Relaxed point defects in Hf4N4AsTe (P-1)

Each is one defect in a periodic cell, named by the atoms that it adds and removes. Nearby atoms may have rearranged, and its site needn't be the most stable one. Unless it was free, the lattice is the bulk crystal's, which may come from another functional.

One interstitial Te atom (As8Hf32N32Te9, charge -1, atomic moments summing to 0.6 μB), relaxed in r2SCAN:
81
Lattice="-9.0459 -2.0034 -6.1987 -1.8122 10.0506 6.1925 9.0482 6.0401 -6.2115" pbc="T T T"
N 1.776 4.065 -9.563
N -1.818 4.086 -9.538
N -3.644 2.072 -9.101
N -0.017 6.104 -9.045
Hf -3.661 4.087 -8.45
Hf 0.005 4.079 -8.418
Hf 0.006 8.139 -8.444
Te -5.441 0.738 -6.185
Te -1.841 3.37 -6.207
As -5.436 4.787 -6.213
As 1.768 4.834 -6.205
As 1.785 7.406 -6.217
Te -1.83 8.9 -6.22
Te 1.77 11.306 -6.196
As -1.839 12.803 -6.198
Hf -7.295 0.05 -3.978
Hf -7.252 4.142 -4.032
Hf -3.663 4.077 -3.974
Hf 0.011 4.107 -3.976
Hf 3.558 4.055 -3.978
Hf -3.679 8.08 -4.007
Hf 0.01 8.089 -4.003
Hf 3.573 8.086 -4.01
Hf 7.251 8.102 -3.986
Hf -3.605 12.123 -3.982
Hf -0.058 12.081 -3.973
Hf 3.61 12.133 -3.983
Hf -3.625 0.043 -3.943
N -7.262 2.089 -3.347
N -3.642 2.058 -3.294
N -0.031 2.063 -3.337
N -3.639 6.08 -3.326
N -0.013 6.107 -3.289
N 3.582 6.078 -3.348
N -3.635 10.101 -3.318
N -0.026 10.072 -3.26
N 3.586 10.111 -3.317
N 7.216 10.112 -3.315
N 3.578 14.135 -3.318
N -7.242 6.102 -3.236
N -1.859 8.078 -2.968
N -5.468 0.044 -2.859
N -9.075 4.105 -2.947
N -5.468 4.078 -2.892
N -1.83 4.099 -2.908
N 1.79 4.071 -2.858
N -5.46 8.097 -2.871
N 1.816 8.102 -2.927
N 5.417 8.087 -2.899
N -1.837 12.09 -2.855
N 1.777 12.111 -2.902
N 5.411 12.112 -2.906
Hf 1.747 2.028 -2.219
Hf -5.496 2.058 -2.224
Hf -1.8 2.083 -2.215
Hf -9.11 6.088 -2.202
Hf -5.422 6.092 -2.195
Hf -1.835 6.119 -2.192
Hf 1.8 6.119 -2.178
Hf -1.854 10.039 -2.182
Hf -5.436 10.104 -2.229
Hf 1.801 10.088 -2.183
Hf 5.387 10.09 -2.237
Hf 1.744 14.122 -2.233
Hf 5.422 14.131 -2.206
As -0.009 1.299 0.009
Te -3.653 2.847 -0.001
Te -0.034 4.752 -0.012
As -3.677 6.839 0.001
Te -0.023 7.987 -0.008
As 3.607 9.33 -0.006
As -3.64 9.377 0.01
Te -0.017 11.342 0.009
Te 3.592 13.338 -0.005
Hf -1.848 6.097 2.166
Hf -1.86 10.068 2.187
Hf 1.787 10.066 2.199
N -1.869 8.082 2.92
N 1.777 12.086 2.903
N -0.04 10.076 3.291
N -3.636 10.106 3.353

One interstitial Te atom (As8Hf32N32Te9, charge -3, atomic moments summing to 0.5 μB), loosely relaxed in r2SCAN:
81
Lattice="-9.0459 -2.0034 -6.1987 -1.8122 10.0506 6.1925 9.0482 6.0401 -6.2115" pbc="T T T"
N 1.782 4.061 -9.578
N -1.808 4.084 -9.535
N -3.638 2.077 -9.104
N -0.005 6.105 -9.058
Hf -3.667 4.089 -8.461
Hf 0.006 8.138 -8.452
Hf 0.029 4.085 -8.417
Te -5.431 0.76 -6.201
Te -1.857 3.706 -6.204
As -5.454 4.793 -6.202
As 1.812 4.905 -6.207
As 1.763 7.487 -6.206
Te 5.396 8.546 -6.215
Te -1.836 8.817 -6.204
Te 1.73 11.356 -6.205
As -1.851 12.73 -6.211
Hf -3.589 0.045 -3.979
Hf -7.294 0.053 -4.007
Hf 3.551 4.042 -3.986
Hf -7.264 4.139 -4.042
Hf 0.012 4.119 -3.967
Hf -3.668 8.079 -3.974
Hf -0.003 8.085 -3.951
Hf 3.541 8.077 -3.985
Hf 7.261 8.089 -3.993
Hf -3.593 12.121 -3.978
Hf -0.058 12.068 -3.967
Hf 3.637 12.117 -4.004
Hf -3.665 4.084 -3.95
N -0.033 2.07 -3.356
N -7.261 2.084 -3.348
N -3.633 2.056 -3.322
N -7.245 6.101 -3.252
N -3.639 6.082 -3.309
N 3.563 6.068 -3.329
N -3.62 10.102 -3.317
N 3.578 10.102 -3.315
N 7.209 10.099 -3.325
N -0.019 6.103 -3.248
N -0.031 10.076 -3.231
N -9.08 4.096 -2.959
N -5.467 0.036 -2.894
N -5.474 4.069 -2.877
N -1.837 4.094 -2.885
N 1.791 4.065 -2.868
N -5.461 8.1 -2.857
N -1.867 8.075 -2.911
N 1.803 8.097 -2.876
N 5.413 8.082 -2.903
N 1.785 12.108 -2.925
N 5.421 12.103 -2.902
N -1.841 12.097 -2.841
Hf 1.756 14.119 -2.252
Hf -5.495 2.038 -2.242
Hf 1.737 2.023 -2.218
Hf -1.786 2.065 -2.23
Hf -9.121 6.086 -2.237
Hf -5.418 6.089 -2.184
Hf -5.41 10.112 -2.215
Hf 1.781 10.106 -2.15
Hf 5.387 10.081 -2.245
Hf 5.441 14.13 -2.234
Hf -1.852 6.101 -2.129
Hf 1.781 6.099 -2.139
Hf -1.862 10.053 -2.119
As -0.008 1.218 -0.002
Te 0.003 4.577 -0.004
As -3.678 6.499 0.002
Te -0.087 8.088 0.014
As 3.612 9.341 0.003
As -3.666 9.731 0.005
Te 0.042 11.599 0.008
Te 3.616 13.34 -0.016
Hf -1.857 6.078 2.12
Hf -1.855 10.074 2.114
Hf 1.776 10.079 2.186
N -5.46 8.09 2.864
N -1.873 8.076 2.871
N 1.781 12.088 2.926
N -3.62 10.099 3.328
N -0.046 10.08 3.267

Hf in place of one As atom (As7Hf33N32Te8, charge +1, atomic moments summing to 1.3 μB), relaxed in r2SCAN:
80
Lattice="-9.0459 -2.0034 -6.1987 -1.8122 10.0506 6.1925 9.0482 6.0401 -6.2115" pbc="T T T"
N -1.798 4.093 -9.5
N 1.815 4.056 -9.518
N -3.632 2.106 -9.226
N 0.032 6.076 -9.041
N 3.597 6.071 -8.961
Hf 0.036 8.107 -8.456
Hf -3.646 4.063 -8.446
Hf 0.029 4.054 -8.414
Te -1.798 8.846 -6.287
Te -4.954 -0.119 -6.197
Te -1.814 2.916 -6.205
As -5.408 4.786 -6.227
As 1.715 4.786 -6.193
As 1.807 7.329 -6.214
Te 5.431 8.726 -6.16
Te 1.874 11.256 -6.228
As -1.762 12.909 -6.192
Hf -3.665 8.027 -4.138
Hf 0.052 8.046 -4.058
Hf -3.574 12.208 -4.106
Hf -3.638 4.025 -3.993
Hf -7.207 4.074 -4.022
Hf 0.04 4.072 -3.956
Hf 3.552 4.094 -4.043
Hf 3.592 8.071 -3.996
Hf 7.275 8.083 -3.968
Hf 0 12.124 -4.043
Hf 3.644 12.143 -3.972
Hf -7.246 0.011 -3.938
Hf -3.545 0.041 -3.685
N -3.625 10.114 -3.63
N -7.21 2.052 -3.381
N -3.628 6.052 -3.408
N 3.604 6.084 -3.355
N 0.031 10.082 -3.445
N -7.245 6.061 -3.327
N 0.015 6.073 -3.332
N 3.598 10.104 -3.346
N 7.247 10.084 -3.323
N -3.605 2.068 -3.193
N 0.031 2.078 -3.219
N 3.641 14.1 -3.199
N -1.832 8.045 -3.061
N -5.435 8.073 -3.003
N -1.809 12.118 -2.972
N -9.027 4.06 -2.935
N -5.426 4.064 -2.89
N -1.811 4.091 -2.922
N 1.8 8.083 -2.887
N 5.43 8.07 -2.881
N 1.792 12.11 -2.89
N 5.425 12.076 -2.895
N 1.838 4.071 -2.827
N -1.801 0.051 -2.533
Hf -5.394 10.131 -2.531
Hf -1.865 10.068 -2.513
Hf -5.397 6.082 -2.264
Hf -1.844 6.102 -2.281
Hf 1.818 10.086 -2.275
Hf 1.841 2.038 -2.197
Hf -5.477 2.051 -2.178
Hf -9.036 6.035 -2.179
Hf 1.828 6.092 -2.205
Hf 5.401 10.065 -2.239
Hf 1.775 14.101 -2.178
Hf -1.776 2.137 -2.102
Hf 5.454 14.058 -2.095
As 3.534 9.332 -0.058
Te -0.026 5.206 -0.027
As -3.612 6.707 -0.026
Hf -3.638 9.335 -0.016
Te -0.459 9.843 -0.011
Te 3.552 13.196 -0.021
As 0.11 1.363 0.054
Hf -1.839 6.063 2.219
Hf 1.785 10.031 2.183
Hf -1.869 10.08 2.497
N 1.741 12.092 2.728
N -1.827 8.036 2.979
N 0.042 10.064 3.417

Hf in place of one As atom (As7Hf33N32Te8, charge +3, atomic moments summing to 1.4 μB), loosely relaxed in r2SCAN:
80
Lattice="-9.0459 -2.0034 -6.1987 -1.8122 10.0506 6.1925 9.0482 6.0401 -6.2115" pbc="T T T"
N 1.837 4.117 -9.559
N -1.799 4.132 -9.32
N -3.678 2.164 -9.159
N 0.059 6.131 -9.058
N 3.597 6.13 -9.002
Hf -3.746 4.159 -8.453
Hf 0.13 4.127 -8.43
Hf 0.036 8.152 -8.434
Te -1.827 1.786 -6.211
As -5.327 4.835 -6.216
As 1.628 4.791 -6.194
As 1.751 7.354 -6.218
Te 5.499 8.464 -6.197
Te -1.834 8.922 -6.249
Te 1.856 11.125 -6.219
As -1.828 12.975 -6.18
Hf -3.658 8.132 -4.057
Hf 0.015 12.161 -4.066
Hf -7.253 0.077 -3.988
Hf -7.247 4.126 -4.002
Hf -3.74 4.122 -3.982
Hf 3.573 4.128 -4.027
Hf 0.042 8.113 -4.042
Hf 3.578 8.149 -4.034
Hf 3.648 12.181 -3.99
Hf -3.575 12.265 -3.993
Hf 0.135 4.151 -3.936
Hf 7.27 8.109 -3.92
Hf -3.634 0.123 -3.797
N -7.218 2.114 -3.376
N -3.656 6.125 -3.374
N 3.583 6.151 -3.384
N 0.024 10.142 -3.401
N -3.63 10.191 -3.435
N 3.606 10.164 -3.352
N -3.658 2.136 -3.269
N 0.079 2.136 -3.28
N -7.251 6.123 -3.288
N 0.035 6.14 -3.312
N 7.243 10.12 -3.312
N 3.635 14.176 -3.252
N -1.808 4.135 -3.089
N -1.828 8.109 -2.997
N -9.038 4.113 -2.914
N -5.448 4.127 -2.859
N -5.444 8.147 -2.946
N 5.398 8.132 -2.893
N 1.809 8.155 -2.894
N 5.423 12.149 -2.886
N -1.762 12.178 -2.938
N 1.799 12.165 -2.906
N -1.798 0.127 -2.756
N 1.856 4.134 -2.79
Hf -5.462 10.203 -2.415
Hf -1.789 10.151 -2.409
Hf -1.841 6.123 -2.306
Hf 1.841 10.138 -2.255
Hf -5.492 2.094 -2.176
Hf 1.825 2.073 -2.173
Hf -1.783 2.179 -2.24
Hf -9.056 6.089 -2.154
Hf -5.422 6.141 -2.216
Hf 1.822 6.167 -2.192
Hf 5.402 10.132 -2.236
Hf 1.811 14.142 -2.211
Hf 5.457 14.171 -2.161
As 0.06 1.434 0.028
Te 0.008 5.189 -0.027
As -3.586 6.451 -0.022
Hf -3.621 9.059 -0.017
Te -6.832 9.357 -0.003
Te -0.352 9.407 -0.011
As 3.579 9.412 -0.031
Te 3.557 13.304 -0.004
Hf -1.837 6.102 2.232
Hf 1.81 10.075 2.2
Hf -1.784 10.146 2.385
N 1.75 12.146 2.77
N -1.816 8.105 2.951
N 0.026 10.118 3.4

Hf in place of one As atom (As7Hf33N32Te8, charge +5), loosely relaxed in r2SCAN:
80
Lattice="-9.0459 -2.0034 -6.1987 -1.8122 10.0506 6.1925 9.0482 6.0401 -6.2115" pbc="T T T"
N 1.832 4.087 -9.541
N -1.77 4.14 -9.432
N -3.666 2.262 -9.271
N 0.053 6.117 -9.015
N 3.595 6.091 -9.017
Hf 0.059 4.109 -8.38
Hf -3.645 4.161 -8.396
Hf 0.047 8.134 -8.384
Te -1.795 2.972 -6.236
As 1.742 4.847 -6.21
As -5.482 4.864 -6.224
As 1.844 7.359 -6.246
Te 5.514 7.651 -6.19
Te 1.833 11.063 -6.201
As -1.774 12.969 -6.233
Te -1.864 8.825 -6.122
Hf 0.248 8.069 -4.201
Hf -3.625 4.034 -4.078
Hf -7.25 4.053 -4.055
Hf 3.515 4.258 -4.108
Hf 0.003 12.181 -4.075
Hf -3.556 12.285 -4.078
Hf -7.288 0.042 -3.96
Hf 0.033 4.149 -4.012
Hf -3.718 8.08 -3.969
Hf 3.665 8.14 -4
Hf 7.289 8.114 -3.928
Hf 3.647 12.134 -3.95
Hf -3.666 0.077 -3.794
N -3.624 6.054 -3.462
N -7.238 2.076 -3.36
N -0.052 10.037 -3.42
N -3.645 10.224 -3.361
N -3.623 2.08 -3.255
N 0.096 2.135 -3.344
N -7.213 6.081 -3.286
N 3.587 6.173 -3.311
N -0.12 6.252 -3.328
N 3.639 10.143 -3.291
N 7.261 10.117 -3.267
N 3.63 14.139 -3.268
N -5.421 4.014 -2.968
N -1.806 4.076 -2.957
N -1.762 12.18 -2.95
N -9.025 4.086 -2.903
N 1.806 4.187 -2.877
N 1.839 8.149 -2.936
N 1.769 12.113 -2.903
N 5.461 12.143 -2.888
N 5.447 8.139 -2.85
N -5.323 8.112 -2.551
Hf -5.525 10.407 -2.508
Hf -1.739 10.226 -2.373
Hf -1.753 2.086 -2.254
Hf -5.47 2.058 -2.199
Hf 1.804 2.15 -2.224
Hf -5.45 5.889 -2.239
Hf -9.046 6.05 -2.158
Hf -1.877 6.014 -2.224
Hf 1.828 6.196 -2.174
N -2.442 8.147 -2.195
Hf 1.845 10.119 -2.236
Hf 5.436 10.137 -2.181
Hf 1.795 14.109 -2.194
Hf 5.483 14.149 -2.219
Hf -3.943 8.33 -0.906
As 0.14 1.425 0
Te -0.019 5.118 -0.029
As -3.687 6.021 0.013
As 3.532 9.422 0.043
Te -6.748 9.71 -0.044
Te -0.193 9.714 0.018
Te 3.639 13.211 -0.037
Hf -1.79 6.059 2.232
Hf -1.685 10.118 2.344
Hf 1.838 10.071 2.326
N 1.765 12.181 2.712
N -1.759 8.089 2.881
N -3.555 10.132 3.252
N 0.063 10.128 3.434

Hf in place of one As atom (As7Hf33N32Te8, charge -1), loosely relaxed in r2SCAN:
80
Lattice="-9.0459 -2.0034 -6.1987 -1.8122 10.0506 6.1925 9.0482 6.0401 -6.2115" pbc="T T T"
N -1.799 4.11 -9.504
N 1.812 4.067 -9.521
N -3.627 2.118 -9.225
N 0.033 6.092 -9.044
N 3.578 6.084 -8.953
Hf 0.033 8.123 -8.474
Hf -3.639 4.069 -8.444
Hf 0.026 4.074 -8.415
Te -1.775 8.859 -6.295
Te -4.973 0.01 -6.198
Te -1.806 3.017 -6.191
As -5.406 4.784 -6.225
As 1.726 4.799 -6.182
As 1.799 7.346 -6.205
Te 5.407 8.702 -6.152
Te 1.856 11.306 -6.232
As -1.771 12.915 -6.183
Hf -3.673 8.033 -4.155
Hf -3.577 12.217 -4.104
Hf -7.215 0.025 -3.951
Hf -3.628 4.031 -3.977
Hf -7.201 4.094 -4.019
Hf 3.555 4.088 -4.023
Hf 0.044 8.071 -4.042
Hf 3.584 8.083 -3.978
Hf 7.283 8.094 -3.967
Hf -0.008 12.127 -4.031
Hf 3.647 12.158 -3.972
Hf 0.03 4.08 -3.935
Hf -3.508 0.055 -3.701
N -3.625 10.122 -3.68
N -7.209 2.065 -3.389
N -3.627 6.063 -3.411
N 0.048 10.095 -3.448
N -7.241 6.075 -3.34
N 0.011 6.086 -3.319
N 3.602 6.095 -3.347
N 3.594 10.117 -3.345
N 7.244 10.1 -3.338
N -3.605 2.082 -3.181
N 0.025 2.095 -3.199
N 3.642 14.115 -3.197
N -1.838 8.058 -3.066
N -5.431 8.086 -3.022
N -1.817 12.136 -2.969
N -9.027 4.075 -2.944
N -5.427 4.078 -2.88
N -1.816 4.106 -2.89
N 1.799 8.093 -2.868
N 5.43 8.08 -2.876
N 1.792 12.126 -2.888
N 5.424 12.09 -2.885
N 1.835 4.082 -2.81
N -1.804 0.056 -2.504
Hf -5.341 10.128 -2.508
Hf -1.921 10.08 -2.5
Hf -5.395 6.11 -2.268
Hf -1.856 6.127 -2.269
Hf 1.786 10.106 -2.263
Hf 1.864 2.038 -2.186
Hf -5.474 2.053 -2.181
Hf -9.034 6.062 -2.192
Hf 1.825 6.098 -2.2
Hf 5.392 10.072 -2.244
Hf 1.776 14.124 -2.184
Hf -1.768 2.139 -2.089
Hf 5.453 14.073 -2.084
As 3.585 9.33 -0.067
Te -0.022 5.225 -0.02
As -3.61 6.67 -0.027
Hf -3.63 9.364 0.014
Te -0.436 9.967 -0.018
Te 3.54 13.219 -0.021
As 0.075 1.366 0.067
Hf -1.851 6.089 2.214
Hf 1.754 10.066 2.175
Hf -1.91 10.096 2.479
N 1.722 12.106 2.721
N -1.832 8.049 2.991
N 0.061 10.074 3.431

Hf in place of one As atom (As7Hf33N32Te8, charge -3), relaxed in r2SCAN:
80
Lattice="-9.0459 -2.0034 -6.1987 -1.8122 10.0506 6.1925 9.0482 6.0401 -6.2115" pbc="T T T"
N -1.793 4.099 -9.473
N 1.809 4.059 -9.487
N -3.638 2.106 -9.259
N 0.052 6.085 -8.949
N 3.553 6.076 -8.851
Hf -3.67 4.056 -8.493
Hf 0.083 8.139 -8.412
Hf 0.061 4.036 -8.339
As -5.432 4.772 -6.254
Te -1.828 8.912 -6.313
Te -4.964 0.153 -6.163
Te -1.927 2.992 -6.206
As 1.742 4.03 -6.18
As 1.804 8.026 -6.222
As -1.784 12.92 -6.168
Te 5.497 8.71 -6.128
Hf -3.662 8.043 -4.173
Hf 3.513 4.041 -4.083
Hf 0.091 8.087 -4.119
Hf 3.537 8.1 -4.055
Hf -3.569 12.215 -4.083
Hf -3.628 4.003 -3.967
Hf 0.072 4.026 -4.004
Hf -7.194 4.097 -4.012
Hf -0.015 12.135 -4.003
Hf -7.214 0.017 -3.88
Hf 7.306 8.088 -3.912
Hf 3.63 12.18 -3.946
N -3.615 10.115 -3.653
Hf -3.544 0.046 -3.645
N 0.058 10.099 -3.477
N -7.205 2.065 -3.386
N -7.234 6.081 -3.361
N -3.617 6.06 -3.446
N 0.032 6.065 -3.422
N 3.579 6.082 -3.441
N 3.579 10.125 -3.376
N 7.26 10.1 -3.315
N 0.026 2.07 -3.199
N -3.616 2.077 -3.14
N -1.819 8.05 -3.121
N 3.627 14.114 -3.144
N -5.425 8.092 -3.042
N -9.012 4.084 -2.931
N -5.435 4.091 -2.857
N -1.807 4.093 -2.925
N 1.796 8.084 -2.89
N 5.418 8.076 -2.897
N -1.818 12.113 -2.94
N 1.789 12.114 -2.855
N 5.428 12.086 -2.901
N 1.833 4.057 -2.825
N -1.81 0.05 -2.488
Hf -5.343 10.133 -2.502
Hf -1.903 10.051 -2.497
Hf -5.377 6.127 -2.291
Hf -1.821 6.12 -2.337
Hf 1.823 6.084 -2.268
Hf 1.783 10.098 -2.276
Hf 5.384 10.061 -2.27
Hf 1.862 2.021 -2.181
Hf -9.037 6.075 -2.206
Hf -5.52 2.074 -2.112
Hf -1.77 2.143 -2.096
Hf 1.723 14.09 -2.091
Hf 5.446 14.061 -2.073
As 3.568 9.317 -0.086
Te -0.011 5.241 -0.048
Te -7.198 5.849 -0.012
As -3.556 6.678 -0.048
Hf -3.652 9.359 0.008
Te -0.458 9.801 -0.018
Te 3.608 13.135 -0.004
As 0.109 1.373 0.097
Hf -1.839 6.073 2.222
Hf 1.756 10.068 2.156
Hf -1.929 10.083 2.477
N 1.729 12.082 2.751
N -1.837 8.041 2.999
N 0.056 10.072 3.411

Hf in place of one As atom (As7Hf33N32Te8, charge +2, atomic moments summing to 0.7 μB), loosely relaxed in r2SCAN:
80
Lattice="-9.0459 -2.0034 -6.1987 -1.8122 10.0506 6.1925 9.0482 6.0401 -6.2115" pbc="T T T"
N -1.798 4.097 -9.479
N 1.814 4.071 -9.509
N -3.65 2.121 -9.235
N 0.029 6.084 -9.023
N 3.594 6.09 -8.928
Hf -3.657 4.07 -8.441
Hf 0.032 4.051 -8.402
Hf 0.032 8.124 -8.444
Te -1.801 8.903 -6.274
Te -4.929 -0.169 -6.18
Te -1.818 2.733 -6.213
As -5.41 4.798 -6.227
As 1.689 4.796 -6.193
As 1.809 7.337 -6.209
Te 1.873 11.257 -6.233
As -1.769 12.928 -6.187
Hf 3.545 4.115 -4.057
Hf -3.663 8.048 -4.132
Hf 0.069 8.048 -4.065
Hf 0.008 12.147 -4.057
Hf -3.575 12.211 -4.09
Hf -3.654 4.041 -4
Hf -7.21 4.087 -4.02
Hf 0.048 4.083 -3.965
Hf 3.601 8.084 -4.011
Hf 7.273 8.094 -3.954
Hf 3.644 12.171 -3.984
Hf -7.26 0.028 -3.918
Hf -3.593 0.068 -3.652
N -3.627 10.126 -3.575
N 0.042 10.096 -3.456
N -7.213 2.071 -3.366
N -3.633 6.069 -3.401
N 3.606 6.1 -3.362
N 3.602 10.122 -3.358
N -7.254 6.078 -3.323
N 0.02 6.084 -3.335
N 7.25 10.098 -3.315
N -3.624 2.092 -3.178
N 0.041 2.099 -3.204
N 3.634 14.124 -3.192
N -1.824 8.061 -3.068
N -1.813 4.104 -2.957
N -5.448 8.094 -3.015
N -1.793 12.128 -2.981
N -9.03 4.075 -2.93
N -5.429 4.087 -2.889
N 1.811 8.1 -2.893
N 5.429 8.08 -2.878
N 1.796 12.129 -2.903
N 5.423 12.095 -2.912
N 1.837 4.092 -2.828
N -1.807 0.071 -2.554
Hf -1.815 10.082 -2.525
Hf -5.438 10.152 -2.54
Hf -5.403 6.107 -2.259
Hf -1.839 6.118 -2.291
Hf 1.845 10.102 -2.285
Hf 1.835 2.071 -2.179
Hf -9.034 6.035 -2.163
Hf 1.832 6.111 -2.204
Hf 5.404 10.086 -2.245
Hf 1.774 14.098 -2.165
Hf -5.486 2.086 -2.15
Hf -1.785 2.159 -2.11
Hf 5.45 14.075 -2.095
As 3.511 9.348 -0.054
Te -0.023 5.242 -0.035
As -3.613 6.848 -0.038
Hf -3.643 9.46 -0.015
Te -0.499 9.831 -0.004
Te 3.562 13.184 -0.017
As 0.113 1.384 0.064
Te -3.592 2.771 0.057
Hf -1.832 6.084 2.221
Hf 1.784 10.035 2.181
Hf -1.827 10.097 2.532
N 1.731 12.109 2.729
N -1.826 8.054 2.993
N 0.038 10.082 3.442

Hf in place of one As atom (As7Hf33N32Te8, charge +4, atomic moments summing to 0.5 μB), loosely relaxed in r2SCAN:
80
Lattice="-9.0459 -2.0034 -6.1987 -1.8122 10.0506 6.1925 9.0482 6.0401 -6.2115" pbc="T T T"
N 1.838 4.079 -9.555
N -1.765 4.131 -9.453
N -3.665 2.242 -9.248
N 0.06 6.113 -9.036
Hf 0.063 4.113 -8.388
Hf -3.635 4.153 -8.402
Hf 0.055 8.127 -8.395
As 1.838 7.361 -6.257
Te -1.801 3.111 -6.232
As 1.764 4.847 -6.215
As -5.479 4.86 -6.217
Te 5.521 7.728 -6.208
Te 1.815 11.086 -6.205
As -1.769 12.954 -6.228
Te -1.846 8.818 -6.111
Hf 0.254 8.076 -4.2
Hf -3.618 4.052 -4.064
Hf 3.513 4.244 -4.096
Hf -0.005 12.156 -4.057
Hf -3.558 12.259 -4.06
Hf -7.271 0.034 -3.983
Hf -7.245 4.058 -4.041
Hf 0.011 4.162 -4.005
Hf 3.672 8.128 -4.003
Hf 3.659 12.107 -3.952
Hf -3.618 0.056 -3.863
Hf -3.723 8.098 -3.919
Hf 7.297 8.107 -3.946
N -7.226 2.068 -3.371
N 0.06 2.127 -3.381
N -3.62 6.065 -3.427
N -0.073 10.021 -3.389
N -3.604 2.069 -3.306
N -7.222 6.081 -3.288
N 3.587 6.161 -3.309
N -0.127 6.266 -3.32
N 3.651 10.124 -3.288
N 7.267 10.101 -3.265
N -3.64 10.222 -3.332
N 3.645 14.123 -3.306
N -5.415 4.014 -2.955
N -5.422 0.038 -2.854
N -9.024 4.083 -2.9
N -1.81 4.085 -2.926
N 1.791 4.179 -2.88
N 1.848 8.143 -2.935
N 5.457 8.126 -2.86
N 1.775 12.101 -2.908
N 5.463 12.124 -2.869
N -1.764 12.173 -2.923
N -5.349 8.119 -2.565
Hf -5.542 10.369 -2.489
Hf -1.758 2.081 -2.251
Hf 1.776 2.121 -2.26
Hf -1.747 10.22 -2.301
Hf -5.444 2.035 -2.232
Hf -5.453 5.903 -2.236
Hf -1.879 6.031 -2.195
Hf -9.066 6.063 -2.18
Hf 1.828 6.192 -2.176
Hf 1.85 10.111 -2.23
Hf 5.441 10.113 -2.168
Hf 1.809 14.111 -2.225
Hf 5.476 14.138 -2.216
N -2.46 8.155 -2.113
Hf -3.965 8.311 -0.804
Te -6.84 9.746 -0.069
As 0.129 1.414 -0.016
Te 0.003 5.126 -0.021
As -3.681 5.959 0.042
As 3.583 9.409 0.045
Te -0.078 9.974 0.005
Te 3.638 13.24 -0.036
Hf -1.801 6.043 2.235
Hf -1.751 10.1 2.28
Hf 1.826 10.07 2.306
N 1.755 12.177 2.704
N -1.777 8.08 2.853
N -3.565 10.122 3.297
N 0.028 10.118 3.383

Hf in place of one As atom (As7Hf33N32Te8, charge -2, atomic moments summing to 0.6 μB), loosely relaxed in r2SCAN:
80
Lattice="-9.0459 -2.0034 -6.1987 -1.8122 10.0506 6.1925 9.0482 6.0401 -6.2115" pbc="T T T"
N -1.796 4.089 -9.468
N 1.809 4.057 -9.483
N -3.644 2.095 -9.251
N 0.047 6.08 -8.946
N 3.558 6.072 -8.849
Hf -3.679 4.053 -8.496
Hf 0.08 8.138 -8.404
Hf 0.062 4.027 -8.34
As -5.42 4.771 -6.254
Te -1.847 8.93 -6.308
Te -5.005 0.153 -6.158
Te -1.927 2.896 -6.208
As 1.733 4.02 -6.181
As 1.813 8.018 -6.224
As -1.791 12.918 -6.167
Te 5.5 8.78 -6.133
Hf -3.656 8.049 -4.162
Hf 3.512 4.039 -4.09
Hf 0.099 8.076 -4.128
Hf 3.545 8.099 -4.066
Hf -3.57 12.201 -4.07
Hf -3.638 4.003 -3.97
Hf 0.075 4.023 -4.008
Hf -7.197 4.093 -4.011
Hf -0.01 12.136 -4.007
Hf 3.631 12.184 -3.952
Hf -7.229 0.015 -3.873
Hf 7.3 8.085 -3.913
Hf -3.583 0.037 -3.645
N -3.614 10.107 -3.589
N 0.053 10.095 -3.473
N -7.207 2.064 -3.379
N -7.235 6.08 -3.355
N -3.617 6.061 -3.441
N 0.034 6.061 -3.426
N 3.583 6.077 -3.45
N 3.584 10.125 -3.381
N 7.261 10.097 -3.311
N 0.023 2.06 -3.21
N -3.622 2.07 -3.149
N -1.811 8.046 -3.118
N 3.62 14.112 -3.139
N -5.43 8.092 -3.038
N -9.015 4.082 -2.931
N -5.434 4.091 -2.856
N -1.808 4.088 -2.939
N 1.801 8.083 -2.899
N 5.418 8.074 -2.899
N -1.81 12.101 -2.934
N 1.79 12.11 -2.858
N 5.43 12.087 -2.912
N 1.832 4.053 -2.831
N -1.811 0.046 -2.53
Hf -1.854 10.04 -2.493
Hf -5.383 10.127 -2.491
Hf -5.374 6.128 -2.283
Hf -1.818 6.115 -2.337
Hf 1.825 6.083 -2.273
Hf 1.805 10.092 -2.281
Hf 5.39 10.064 -2.273
Hf 1.844 2.021 -2.184
Hf -9.036 6.065 -2.2
Hf -5.523 2.08 -2.106
Hf -1.781 2.138 -2.106
Hf 1.72 14.078 -2.082
Hf 5.448 14.061 -2.08
Te 0.001 5.254 -0.052
As -3.562 6.824 -0.052
As 3.558 9.318 -0.082
Te -7.197 5.846 -0.009
Hf -3.648 9.516 0.01
Te -0.423 9.785 -0.016
Te 3.624 13.113 0.001
As 0.112 1.373 0.093
Hf -1.836 6.072 2.214
Hf 1.769 10.055 2.157
Hf -1.899 10.073 2.471
N 1.732 12.075 2.761
N -1.833 8.039 2.994
N 0.043 10.069 3.399
